Relaxed surfaces of Ba4Zr3TiO12 (P4/mmm)

Miller indices refer to the conventional cell with roughly a = 4.2 Å, c = 16.8 Å. A slab's termination, or an adsorbate's site, needn't be the most stable one. Unless it was free, the lattice is the bulk crystal's, which may come from another functional.

A (201) slab with F added as an adsorbate (Ba32FO96Ti8Zr24, net moment 1 μB), relaxed in HSE06+D4 with the first 92 atoms held:
161
Lattice="8.3295 0 0 0 33.3937 0 0 0 24.0655" pbc="T T F"
O 1.436 23.766 6.431
O 6.902 23.779 6.415
Ba 0.051 6.373 6.893
O 1.953 8.284 7.031
O 6.415 8.305 6.999
O 4.164 24.715 7.03
Ti 2.327 25.028 7.125
Ti 6.004 25.03 7.118
O 1.945 26.877 7.142
O 6.382 26.88 7.14
Ba 0.051 10.225 7.338
Ba 4.231 10.161 7.273
O 2.093 12.293 7.444
O 6.22 12.276 7.441
O 4.164 28.877 7.438
O 0 29.019 7.478
Zr 2.073 28.969 7.501
Zr 6.256 28.971 7.501
Ba 4.162 14.309 7.791
Ba 0.002 14.354 7.795
O 2.118 31.027 7.761
O 6.212 31.028 7.759
O 0.001 33.103 7.937
O 4.164 33.157 7.941
O 2.063 16.408 7.966
O 6.267 16.415 7.962
Zr 2.083 33.103 8.028
Zr 6.247 33.109 8.028
O 0.008 4.036 8.158
O 2.054 1.811 8.29
O 6.278 1.811 8.283
Ba 4.175 18.519 8.306
Ba 8.318 18.515 8.319
Ba 8.325 22.621 8.343
O 4.162 3.92 8.428
O 2.126 20.508 8.515
O 6.204 20.496 8.496
Zr 2.112 3.832 8.583
Zr 6.219 3.844 8.578
O 6.318 5.976 8.649
O 1.995 5.998 8.686
Ba 4.153 22.519 8.745
Ti 2.279 7.925 8.762
Ti 6.323 7.936 8.752
O 4.129 8.009 8.938
O 2.064 24.673 8.94
O 6.271 24.67 8.927
O 8.221 7.94 8.989
O 2.082 9.872 9.198
O 6.247 9.872 9.198
Ba 0 26.577 9.199
Ba 4.165 26.577 9.199
O 0 11.995 9.465
Zr 2.082 11.992 9.465
O 4.165 11.995 9.465
Zr 6.247 11.992 9.465
O 2.082 28.692 9.465
O 6.247 28.692 9.465
O 2.082 14.08 9.727
O 6.247 14.08 9.727
Ba 0 30.774 9.727
Ba 4.165 30.774 9.727
O 0 16.177 9.991
Zr 2.082 16.177 9.991
O 4.165 16.177 9.991
Zr 6.247 16.177 9.991
O 2.082 32.874 9.991
O 6.247 32.874 9.991
Ba 0 1.581 10.255
Ba 4.165 1.581 10.255
O 2.082 18.275 10.254
O 6.247 18.275 10.254
O 2.082 3.663 10.516
O 6.247 3.663 10.516
O 0 20.359 10.516
Zr 2.082 20.363 10.517
O 4.165 20.359 10.516
Zr 6.247 20.363 10.517
Ba 0 5.777 10.782
Ba 4.165 5.777 10.782
O 2.082 22.483 10.783
O 6.247 22.483 10.783
O 2.082 7.699 11.024
O 6.247 7.699 11.024
O 0 24.396 11.024
Ti 2.082 24.396 11.024
O 4.165 24.396 11.024
Ti 6.247 24.396 11.024
Ba 0 9.621 11.265
Ba 4.165 9.621 11.265
O 2.082 26.309 11.264
O 6.247 26.309 11.264
O 4.167 28.434 11.492
O 2.1 11.687 11.589
O 6.256 11.705 11.585
O 0.002 28.356 11.57
Zr 2.08 28.419 11.606
Zr 6.254 28.421 11.607
O 2.043 30.511 11.822
O 6.301 30.51 11.823
Ba 0.005 13.753 11.93
Ba 4.174 13.754 11.927
O 0.01 32.685 12.002
O 2.078 15.867 12.118
O 6.252 15.86 12.115
O 4.173 32.51 12.149
Zr 2.09 32.625 12.153
Zr 6.257 32.624 12.15
O 2.18 1.315 12.346
O 6.198 1.307 12.331
Ba 0 17.924 12.373
Ba 4.166 17.932 12.399
O 4.189 3.522 12.46
O 0.034 3.219 12.581
O 2.045 19.965 12.633
Zr 2.086 3.448 12.745
Zr 6.31 3.448 12.729
O 6.269 20.023 12.651
Ti 1.878 7.511 12.802
Ti 6.192 7.514 12.8
Ba 0.046 22.276 12.756
O 6.313 5.532 12.932
O 0.094 7.444 12.86
O 2.07 24.235 12.851
O 6.264 24.214 12.858
O 2.211 5.591 12.962
Ba 4.189 22.286 12.952
O 4.402 7.369 13.073
Ba 0 26.054 13.115
Ba 4.164 26.098 13.127
O 2.136 9.304 13.307
O 6.336 9.343 13.274
Zr 2.1 11.419 13.522
Zr 6.265 11.421 13.519
O 0.029 11.437 13.605
O 4.187 11.414 13.606
O 2.186 28.199 13.581
O 6.146 28.196 13.58
Ba 4.167 30.186 13.709
Ba 0.006 30.345 13.743
O 2.102 13.503 13.8
O 6.254 13.502 13.807
Zr 2.082 15.565 14.047
O 0.004 15.572 14.115
O 4.16 15.587 14.11
Zr 6.25 15.566 14.05
O 1.908 32.334 14.12
O 6.434 32.343 14.121
Ba 0.009 1.028 14.259
Ba 4.191 1.133 14.271
O 2.055 17.669 14.347
O 6.24 17.631 14.361
Zr 2.066 19.668 14.545
O 2.424 3.034 14.615
O 5.96 3.016 14.605
Zr 6.268 19.651 14.568
O 4.141 19.757 14.65
Ba 4.229 5.138 14.651
O 8.31 19.835 14.719
F 2.083 21.765 14.737
O 5.807 21.61 15.158

A (201) slab with OH added as an adsorbate (Ba32HO97Ti8Zr24, net moment 1 μB), relaxed in r2SCAN with the first 92 atoms held:
162
Lattice="8.3295 0 0 0 33.3937 0 0 0 24.0655" pbc="T T F"
O 1.436 23.766 6.431
O 6.902 23.779 6.415
Ba 0.051 6.373 6.893
O 1.953 8.284 7.031
O 6.415 8.305 6.999
O 4.164 24.715 7.03
Ti 2.327 25.028 7.125
Ti 6.004 25.03 7.118
O 1.945 26.877 7.142
O 6.382 26.88 7.14
Ba 0.051 10.225 7.338
Ba 4.231 10.161 7.273
O 2.093 12.293 7.444
O 6.22 12.276 7.441
O 4.164 28.877 7.438
O 0 29.019 7.478
Zr 2.073 28.969 7.501
Zr 6.256 28.971 7.501
Ba 4.162 14.309 7.791
Ba 0.002 14.354 7.795
O 2.118 31.027 7.761
O 6.212 31.028 7.759
O 0.001 33.103 7.937
O 4.164 33.157 7.941
O 2.063 16.408 7.966
O 6.267 16.415 7.962
Zr 2.083 33.103 8.028
Zr 6.247 33.109 8.028
O 0.008 4.036 8.158
O 2.054 1.811 8.29
O 6.278 1.811 8.283
Ba 4.175 18.519 8.306
Ba 8.318 18.515 8.319
Ba 8.325 22.621 8.343
O 4.162 3.92 8.428
O 2.126 20.508 8.515
O 6.204 20.496 8.496
Zr 2.112 3.832 8.583
Zr 6.219 3.844 8.578
O 6.318 5.976 8.649
O 1.995 5.998 8.686
Ba 4.153 22.519 8.745
Ti 2.279 7.925 8.762
Ti 6.323 7.936 8.752
O 4.129 8.009 8.938
O 2.064 24.673 8.94
O 6.271 24.67 8.927
O 8.221 7.94 8.989
O 2.082 9.872 9.198
O 6.247 9.872 9.198
Ba 0 26.577 9.199
Ba 4.165 26.577 9.199
O 0 11.995 9.465
Zr 2.082 11.992 9.465
O 4.165 11.995 9.465
Zr 6.247 11.992 9.465
O 2.082 28.692 9.465
O 6.247 28.692 9.465
O 2.082 14.08 9.727
O 6.247 14.08 9.727
Ba 0 30.774 9.727
Ba 4.165 30.774 9.727
O 0 16.177 9.991
Zr 2.082 16.177 9.991
O 4.165 16.177 9.991
Zr 6.247 16.177 9.991
O 2.082 32.874 9.991
O 6.247 32.874 9.991
Ba 0 1.581 10.255
Ba 4.165 1.581 10.255
O 2.082 18.275 10.254
O 6.247 18.275 10.254
O 2.082 3.663 10.516
O 6.247 3.663 10.516
O 0 20.359 10.516
Zr 2.082 20.363 10.517
O 4.165 20.359 10.516
Zr 6.247 20.363 10.517
Ba 0 5.777 10.782
Ba 4.165 5.777 10.782
O 2.082 22.483 10.783
O 6.247 22.483 10.783
O 2.082 7.699 11.024
O 6.247 7.699 11.024
O 0 24.396 11.024
Ti 2.082 24.396 11.024
O 4.165 24.396 11.024
Ti 6.247 24.396 11.024
Ba 0 9.621 11.265
Ba 4.165 9.621 11.265
O 2.082 26.309 11.264
O 6.247 26.309 11.264
O 4.167 28.427 11.532
O 2.101 11.691 11.612
O 6.258 11.704 11.608
O 0.002 28.357 11.572
Zr 2.08 28.417 11.628
Zr 6.254 28.418 11.629
O 2.042 30.509 11.847
O 6.302 30.507 11.848
Ba 0.011 13.757 11.96
Ba 4.178 13.761 11.956
O 0.01 32.679 12.049
O 2.083 15.878 12.147
O 6.26 15.866 12.141
O 4.173 32.506 12.149
Zr 2.089 32.626 12.18
Zr 6.258 32.624 12.177
O 2.18 1.314 12.368
O 6.197 1.306 12.355
Ba 4.171 17.938 12.449
Ba 8.328 17.929 12.404
O 4.189 3.516 12.493
O 0.033 3.217 12.595
O 2.044 20.114 12.698
O 6.287 20.068 12.673
Ba 0.013 22.272 12.746
Zr 2.087 3.447 12.776
Zr 6.306 3.445 12.761
Ti 1.889 7.509 12.823
Ti 6.192 7.512 12.82
O 0.088 7.441 12.881
Ba 4.165 22.25 12.934
O 2.069 24.213 12.88
O 6.263 24.206 12.884
O 6.31 5.531 12.973
O 2.211 5.581 12.994
O 4.378 7.367 13.088
Ba 0.003 26.06 13.161
Ba 4.165 26.077 13.168
O 2.141 9.303 13.335
O 6.337 9.335 13.306
Zr 2.104 11.421 13.563
Zr 6.268 11.421 13.56
O 2.144 28.182 13.619
O 6.187 28.18 13.619
O 0.032 11.436 13.661
O 4.192 11.41 13.66
O 2.118 13.508 13.839
O 6.257 13.505 13.841
Ba 4.169 30.216 13.758
Ba 0.007 30.315 13.787
Zr 2.089 15.581 14.097
Zr 6.26 15.578 14.096
O 0.015 15.563 14.168
O 4.174 15.613 14.166
O 1.96 32.324 14.166
O 6.382 32.33 14.166
Ba 0.013 1.057 14.315
Ba 4.188 1.102 14.324
O 6.307 17.647 14.383
O 2.044 17.683 14.399
O 4.173 19.601 14.647
Zr 2.031 19.714 14.624
Zr 6.279 19.687 14.613
O 2.397 3.012 14.66
O 5.984 2.997 14.651
Ba 4.227 5.146 14.702
O 8.319 19.975 14.753
O 5.491 21.479 15.202
O 2.431 21.624 15.331
H 3.304 21.744 15.729

A (201) slab with OH added as an adsorbate (Ba32HO97Ti8Zr24), relaxed in r2SCAN with the first 92 atoms held:
162
Lattice="8.3295 0 0 0 33.3937 0 0 0 24.0655" pbc="T T F"
O 0.101 19.927 6.691
O 4.07 19.944 6.686
O 2.395 2.99 6.921
O 5.965 2.989 6.925
Ba 4.223 5.126 6.865
Zr 6.255 19.918 6.932
O 6.257 21.817 6.945
Zr 2.086 19.55 6.956
Ba 0.011 1.01 7.316
Ba 4.185 1.057 7.298
O 2.091 17.662 7.271
O 6.252 17.708 7.257
O 0.02 15.623 7.478
O 4.156 15.624 7.479
Zr 6.25 15.69 7.536
O 2.021 32.301 7.486
O 6.304 32.3 7.485
Zr 2.086 15.533 7.565
O 2.101 13.526 7.818
O 6.26 13.552 7.819
Ba 4.166 30.271 7.842
Ba 8.328 30.308 7.829
O 4.178 11.444 7.983
O 0.027 11.459 7.977
O 2.103 28.187 8.017
O 6.226 28.192 8.015
Zr 2.093 11.438 8.078
Zr 6.26 11.509 8.067
O 2.134 9.336 8.279
O 6.325 9.369 8.304
Ba 4.165 26.14 8.409
Ba 8.328 26.124 8.418
O 4.363 7.39 8.479
O 6.282 5.539 8.593
O 2.22 5.583 8.579
O 0.096 7.445 8.677
Ti 1.897 7.512 8.747
Ti 6.179 7.539 8.743
Ba 4.284 22.304 8.66
Ba 8.229 22.297 8.732
O 2.085 24.206 8.665
O 6.244 24.271 8.711
Zr 2.077 3.444 8.794
Zr 6.303 3.449 8.805
O 2.089 20.123 8.837
O 6.24 19.97 8.938
O 0.025 3.262 8.986
O 4.18 3.483 9.096
O 2.082 1.319 9.245
O 6.247 1.319 9.245
Ba 0 18.018 9.245
Ba 4.165 18.018 9.245
O 2.082 15.918 9.509
O 6.247 15.918 9.509
O 0 32.615 9.509
Zr 2.082 32.615 9.509
O 4.165 32.615 9.509
Zr 6.247 32.615 9.509
Ba 0 13.818 9.773
Ba 4.165 13.818 9.773
O 2.082 30.517 9.772
O 6.247 30.517 9.772
O 2.082 11.736 10.034
O 6.247 11.736 10.034
O 0 28.433 10.034
Zr 2.082 28.429 10.035
O 4.165 28.433 10.034
Zr 6.247 28.429 10.035
Ba 0 9.621 10.3
Ba 4.165 9.621 10.3
O 2.082 26.309 10.301
O 6.247 26.309 10.301
O 2.082 7.699 10.542
O 6.247 7.699 10.542
O 0 24.396 10.542
Ti 2.082 24.396 10.542
O 4.165 24.396 10.542
Ti 6.247 24.396 10.542
Ba 0 5.777 10.783
Ba 4.165 5.777 10.783
O 2.082 22.483 10.782
O 6.247 22.483 10.782
O 2.082 3.663 11.049
O 6.247 3.663 11.049
O 0 20.359 11.049
Zr 2.082 20.363 11.049
O 4.165 20.359 11.049
Zr 6.247 20.363 11.049
Ba 0 1.581 11.311
Ba 4.165 1.581 11.311
O 2.082 18.275 11.311
O 6.247 18.275 11.311
O 0 16.217 11.577
O 4.163 16.204 11.617
Zr 2.08 16.19 11.707
Zr 6.248 16.194 11.693
O 2.076 32.811 11.66
O 6.253 32.842 11.663
O 2.061 14.102 11.884
O 6.263 14.104 11.879
Ba 0 30.811 11.988
Ba 4.163 30.813 11.992
O 4.161 12.081 12.104
Zr 2.095 11.985 12.224
Zr 6.239 11.986 12.222
O 8.327 12.029 12.159
O 2.102 28.684 12.184
O 6.227 28.691 12.184
O 2.085 9.914 12.344
Ba 4.168 26.675 12.285
O 6.176 9.924 12.383
Ba 8.327 26.638 12.389
O 4.126 8.008 12.612
O 8.196 7.994 12.583
O 2.058 24.715 12.609
O 6.278 24.714 12.623
O 1.974 6.051 12.751
Ti 2.276 7.904 12.765
Ti 6.331 7.915 12.845
Ba 4.152 22.54 12.817
O 6.304 5.99 12.939
Zr 6.221 3.858 12.976
Zr 2.113 3.833 13.119
O 4.177 3.91 13.089
O 2.13 20.517 13.053
O 6.199 20.505 13.071
O 8.295 4.018 13.235
Ba 8.326 22.647 13.198
O 2.06 1.771 13.26
O 6.266 1.803 13.328
Ba 4.174 18.579 13.276
Ba 8.32 18.564 13.266
Zr 2.08 33.132 13.606
Zr 6.249 33.14 13.61
O 2.038 16.456 13.685
O 6.287 16.451 13.68
O -0.001 33.092 13.736
O 4.165 33.129 13.722
Ba 4.173 14.283 13.834
Ba 8.321 14.336 13.817
O 2.113 31.026 13.906
O 6.215 31.035 13.906
Zr 2.077 28.958 14.146
Zr 6.252 28.963 14.146
O 2.115 12.299 14.204
O 6.198 12.327 14.202
O 4.164 28.899 14.223
O 8.329 29.046 14.161
Ba 0.054 10.148 14.261
Ba 4.219 10.05 14.354
Ti 2.33 25.044 14.423
Ti 6.001 25.049 14.431
O 1.973 8.291 14.508
O 4.164 24.749 14.505
O 1.917 26.884 14.477
O 6.407 26.891 14.476
O 6.374 8.351 14.579
Ba 0.195 6.259 14.751
O 1.461 23.755 15.1
O 6.883 23.776 15.118
O 2.002 4.428 15.191
H 2.872 4.606 15.557

A (201) slab with OH added as an adsorbate (Ba32HO97Ti8Zr24, net moment 1 μB), relaxed in r2SCAN with the first 92 atoms held:
162
Lattice="8.3295 0 0 0 33.3937 0 0 0 24.0655" pbc="T T F"
O 1.436 23.766 6.431
O 6.902 23.779 6.415
Ba 0.051 6.373 6.893
O 1.953 8.284 7.031
O 6.415 8.305 6.999
O 4.164 24.715 7.03
Ti 2.327 25.028 7.125
Ti 6.004 25.03 7.118
O 1.945 26.877 7.142
O 6.382 26.88 7.14
Ba 0.051 10.225 7.338
Ba 4.231 10.161 7.273
O 2.093 12.293 7.444
O 6.22 12.276 7.441
O 4.164 28.877 7.438
O 0 29.019 7.478
Zr 2.073 28.969 7.501
Zr 6.256 28.971 7.501
Ba 4.162 14.309 7.791
Ba 0.002 14.354 7.795
O 2.118 31.027 7.761
O 6.212 31.028 7.759
O 0.001 33.103 7.937
O 4.164 33.157 7.941
O 2.063 16.408 7.966
O 6.267 16.415 7.962
Zr 2.083 33.103 8.028
Zr 6.247 33.109 8.028
O 0.008 4.036 8.158
O 2.054 1.811 8.29
O 6.278 1.811 8.283
Ba 4.175 18.519 8.306
Ba 8.318 18.515 8.319
Ba 8.325 22.621 8.343
O 4.162 3.92 8.428
O 2.126 20.508 8.515
O 6.204 20.496 8.496
Zr 2.112 3.832 8.583
Zr 6.219 3.844 8.578
O 6.318 5.976 8.649
O 1.995 5.998 8.686
Ba 4.153 22.519 8.745
Ti 2.279 7.925 8.762
Ti 6.323 7.936 8.752
O 4.129 8.009 8.938
O 2.064 24.673 8.94
O 6.271 24.67 8.927
O 8.221 7.94 8.989
O 2.082 9.872 9.198
O 6.247 9.872 9.198
Ba 0 26.577 9.199
Ba 4.165 26.577 9.199
O 0 11.995 9.465
Zr 2.082 11.992 9.465
O 4.165 11.995 9.465
Zr 6.247 11.992 9.465
O 2.082 28.692 9.465
O 6.247 28.692 9.465
O 2.082 14.08 9.727
O 6.247 14.08 9.727
Ba 0 30.774 9.727
Ba 4.165 30.774 9.727
O 0 16.177 9.991
Zr 2.082 16.177 9.991
O 4.165 16.177 9.991
Zr 6.247 16.177 9.991
O 2.082 32.874 9.991
O 6.247 32.874 9.991
Ba 0 1.581 10.255
Ba 4.165 1.581 10.255
O 2.082 18.275 10.254
O 6.247 18.275 10.254
O 2.082 3.663 10.516
O 6.247 3.663 10.516
O 0 20.359 10.516
Zr 2.082 20.363 10.517
O 4.165 20.359 10.516
Zr 6.247 20.363 10.517
Ba 0 5.777 10.782
Ba 4.165 5.777 10.782
O 2.082 22.483 10.783
O 6.247 22.483 10.783
O 2.082 7.699 11.024
O 6.247 7.699 11.024
O 0 24.396 11.024
Ti 2.082 24.396 11.024
O 4.165 24.396 11.024
Ti 6.247 24.396 11.024
Ba 0 9.621 11.265
Ba 4.165 9.621 11.265
O 2.082 26.309 11.264
O 6.247 26.309 11.264
O 4.167 28.429 11.532
O 2.1 11.69 11.612
O 6.256 11.704 11.608
O 0.002 28.359 11.57
Zr 2.08 28.416 11.626
Zr 6.254 28.419 11.627
O 2.042 30.509 11.846
O 6.302 30.508 11.845
Ba 0.006 13.757 11.957
Ba 4.175 13.758 11.955
O 0.01 32.68 12.048
O 2.078 15.875 12.148
O 6.253 15.862 12.142
O 4.173 32.506 12.149
Zr 2.089 32.624 12.179
Zr 6.258 32.623 12.177
O 2.18 1.314 12.368
O 6.197 1.307 12.355
Ba 4.169 17.935 12.438
Ba 8.322 17.93 12.413
O 4.189 3.517 12.492
O 0.033 3.217 12.595
O 2.049 20.036 12.681
O 6.264 20.032 12.675
Zr 2.087 3.446 12.776
Zr 6.305 3.444 12.761
Ti 1.889 7.508 12.823
Ti 6.191 7.511 12.82
Ba 0.043 22.277 12.804
O 0.087 7.442 12.881
O 2.075 24.242 12.881
O 6.263 24.215 12.886
O 6.31 5.531 12.973
O 2.21 5.581 12.994
Ba 4.184 22.261 12.961
O 4.376 7.367 13.087
Ba 0 26.061 13.151
Ba 4.166 26.079 13.157
O 2.141 9.302 13.336
O 6.333 9.334 13.307
Zr 2.1 11.417 13.563
Zr 6.266 11.418 13.56
O 2.143 28.188 13.62
O 6.189 28.187 13.619
O 0.029 11.43 13.66
O 4.188 11.412 13.661
O 2.1 13.506 13.839
O 6.259 13.501 13.844
Ba 4.168 30.214 13.756
Ba 0.007 30.312 13.784
Zr 2.084 15.574 14.096
Zr 6.249 15.573 14.097
O 0.005 15.585 14.173
O 4.161 15.586 14.164
O 1.959 32.326 14.166
O 6.383 32.331 14.166
Ba 0.013 1.054 14.314
Ba 4.188 1.101 14.323
O 6.229 17.637 14.391
O 2.07 17.684 14.401
Zr 2.052 19.702 14.6
Zr 6.267 19.675 14.615
O 2.398 3.013 14.66
O 5.982 2.998 14.652
Ba 4.227 5.145 14.701
O 4.148 19.743 14.723
O 8.304 19.833 14.763
O 2.082 21.813 14.919
O 5.707 21.589 15.173
H 2.309 22.351 15.677

A (201) slab with OH added as an adsorbate (Ba32HO97Ti8Zr24, net moment 1 μB), relaxed in r2SCAN with the first 92 atoms held:
162
Lattice="8.3295 0 0 0 33.3937 0 0 0 24.0655" pbc="T T F"
O 1.436 23.766 6.431
O 6.902 23.779 6.415
Ba 0.051 6.373 6.893
O 1.953 8.284 7.031
O 6.415 8.305 6.999
O 4.164 24.715 7.03
Ti 2.327 25.028 7.125
Ti 6.004 25.03 7.118
O 1.945 26.877 7.142
O 6.382 26.88 7.14
Ba 0.051 10.225 7.338
Ba 4.231 10.161 7.273
O 2.093 12.293 7.444
O 6.22 12.276 7.441
O 4.164 28.877 7.438
O 0 29.019 7.478
Zr 2.073 28.969 7.501
Zr 6.256 28.971 7.501
Ba 4.162 14.309 7.791
Ba 0.002 14.354 7.795
O 2.118 31.027 7.761
O 6.212 31.028 7.759
O 0.001 33.103 7.937
O 4.164 33.157 7.941
O 2.063 16.408 7.966
O 6.267 16.415 7.962
Zr 2.083 33.103 8.028
Zr 6.247 33.109 8.028
O 0.008 4.036 8.158
O 2.054 1.811 8.29
O 6.278 1.811 8.283
Ba 4.175 18.519 8.306
Ba 8.318 18.515 8.319
Ba 8.325 22.621 8.343
O 4.162 3.92 8.428
O 2.126 20.508 8.515
O 6.204 20.496 8.496
Zr 2.112 3.832 8.583
Zr 6.219 3.844 8.578
O 6.318 5.976 8.649
O 1.995 5.998 8.686
Ba 4.153 22.519 8.745
Ti 2.279 7.925 8.762
Ti 6.323 7.936 8.752
O 4.129 8.009 8.938
O 2.064 24.673 8.94
O 6.271 24.67 8.927
O 8.221 7.94 8.989
O 2.082 9.872 9.198
O 6.247 9.872 9.198
Ba 0 26.577 9.199
Ba 4.165 26.577 9.199
O 0 11.995 9.465
Zr 2.082 11.992 9.465
O 4.165 11.995 9.465
Zr 6.247 11.992 9.465
O 2.082 28.692 9.465
O 6.247 28.692 9.465
O 2.082 14.08 9.727
O 6.247 14.08 9.727
Ba 0 30.774 9.727
Ba 4.165 30.774 9.727
O 0 16.177 9.991
Zr 2.082 16.177 9.991
O 4.165 16.177 9.991
Zr 6.247 16.177 9.991
O 2.082 32.874 9.991
O 6.247 32.874 9.991
Ba 0 1.581 10.255
Ba 4.165 1.581 10.255
O 2.082 18.275 10.254
O 6.247 18.275 10.254
O 2.082 3.663 10.516
O 6.247 3.663 10.516
O 0 20.359 10.516
Zr 2.082 20.363 10.517
O 4.165 20.359 10.516
Zr 6.247 20.363 10.517
Ba 0 5.777 10.782
Ba 4.165 5.777 10.782
O 2.082 22.483 10.783
O 6.247 22.483 10.783
O 2.082 7.699 11.024
O 6.247 7.699 11.024
O 0 24.396 11.024
Ti 2.082 24.396 11.024
O 4.165 24.396 11.024
Ti 6.247 24.396 11.024
Ba 0 9.621 11.265
Ba 4.165 9.621 11.265
O 2.082 26.309 11.264
O 6.247 26.309 11.264
O 0.001 28.349 11.539
O 4.165 28.413 11.532
O 6.248 11.735 11.616
O 2.098 11.758 11.61
Zr 2.078 28.429 11.644
Zr 6.253 28.424 11.642
O 2.035 30.503 11.818
O 6.299 30.502 11.819
Ba 4.19 13.771 11.931
Ba 8.318 13.771 11.933
O 2.084 15.816 12.13
O 6.254 15.886 12.143
O 4.167 32.49 12.093
O 0.005 32.636 12.073
Zr 2.084 32.628 12.197
Zr 6.251 32.638 12.192
O 2.166 1.298 12.325
O 6.184 1.295 12.311
Ba 4.243 17.95 12.427
Ba 8.26 17.951 12.426
O 0.008 3.213 12.553
O 4.186 3.454 12.557
O 6.243 19.949 12.647
Zr 2.061 3.433 12.75
O 2.09 20.156 12.746
Zr 6.276 3.459 12.799
O 2.178 5.523 12.812
Ti 6.228 7.515 12.817
Ba 8.238 22.281 12.815
O 0.03 7.443 12.891
Ba 4.275 22.288 12.888
O 2.086 24.196 12.905
O 6.242 24.261 12.856
O 6.271 5.538 12.995
O 4.422 7.407 13.039
Ti 1.835 7.468 12.956
O 2.088 9.382 13.24
Ba 0 26.074 13.155
Ba 4.165 26.096 13.16
O 6.331 9.361 13.321
Zr 2.096 11.407 13.546
Zr 6.259 11.462 13.573
O 2.107 28.172 13.623
O 6.223 28.177 13.624
O 4.182 11.42 13.692
O 0.016 11.455 13.685
Ba 4.172 30.289 13.775
Ba 8.326 30.331 13.791
O 2.101 13.503 13.869
O 6.256 13.526 13.851
Zr 2.088 15.515 14.069
Zr 6.254 15.657 14.121
O 0.016 15.6 14.187
O 4.163 15.601 14.182
O 2.048 32.259 14.163
O 6.293 32.27 14.163
Ba 4.173 1.141 14.329
O 2.093 17.659 14.291
Ba 8.319 1.188 14.373
O 6.252 17.687 14.361
O 6.153 2.826 14.648
O 2.267 2.951 14.642
Zr 2.088 19.552 14.607
O 6.257 21.824 14.633
Ba 4.011 5.35 14.73
Zr 6.257 19.934 14.657
O 2.266 7.215 14.91
O 0.097 19.91 14.887
O 4.076 19.926 14.89
H 2.429 8.109 15.221
